Relaxed structures: monolayer ZrS3 on Au(110)

The learned potential PET-MAD placed the sheet on the contact. DFT then relaxed the sheet and the contact's outer planes.

The sheet on a slab of the contact (Au18S12Zr4), relaxed in r2SCAN+rVV10:
34
Lattice="0 5.1548 0 -7.2693 0 0 0 0 29.4724" pbc="T T F"
Au -2.423 0.859 7.05
Au 0 2.577 7.05
Au -4.846 4.296 7.05
Au 0 0 8.222
Au -4.846 1.718 8.222
Au -2.423 3.437 8.222
Au -2.423 0.859 9.809
Au 0 2.577 9.809
Au -4.846 4.296 9.809
Au 0 0 11.101
Au -4.846 1.718 11.101
Au -2.423 3.437 11.101
Au -2.44 0.756 12.669
Au -0.022 2.629 12.662
Au -4.865 4.277 12.655
Au -4.874 1.698 13.827
Au 0 0.074 13.859
Au -2.465 3.304 13.85
S -2.98 3.29 16.329
S -6.766 5.131 16.332
S -3.093 0.193 16.572
S -6.652 3.072 16.562
Zr -4.873 4.206 18.051
Zr -1.238 4.206 18.068
S -4.873 1.628 18.927
S -1.238 1.628 18.937
S -6.682 4.218 19.918
S -3.064 4.191 19.918
Zr -6.69 1.635 20.813
Zr -3.056 1.619 20.813
S -4.877 0.59 22.378
S -1.239 0.59 22.377
S -4.869 2.662 22.379
S -1.238 2.662 22.378

The sheet on a slab of the contact (Au21S12Zr4), relaxed in r2SCAN+rVV10:
37
Lattice="0 5.1548 0 -7.2693 0 0 0 0 30.9131" pbc="T T F"
Au 0 0 7.047
Au -4.846 1.718 7.047
Au -2.423 3.437 7.047
Au -2.423 0.859 8.189
Au 0 2.577 8.189
Au -4.846 4.296 8.189
Au 0 0 9.797
Au -4.846 1.718 9.797
Au -2.423 3.437 9.797
Au -2.423 0.859 11.13
Au 0 2.577 11.13
Au -4.846 4.296 11.13
Au 0 0 12.551
Au -4.846 1.718 12.551
Au -2.423 3.437 12.551
Au -7.256 2.587 14.038
Au -2.416 0.927 14.06
Au -4.832 4.216 14.077
Au -7.261 0.015 15.265
Au -4.859 1.603 15.275
Au -2.377 3.537 15.285
S -1.786 3.437 17.744
S -5.251 1.605 17.754
S -1.642 1.381 17.98
S -5.366 3.664 18
Zr -7.143 2.521 19.47
Zr -3.508 2.515 19.488
S -7.144 5.096 20.349
S -3.507 5.094 20.359
S -5.335 2.505 21.341
S -1.683 2.528 21.341
Zr -5.326 5.086 22.233
Zr -1.69 5.102 22.234
S -7.138 0.975 23.8
S -3.507 0.974 23.8
S -7.146 4.057 23.799
S -3.509 4.057 23.799
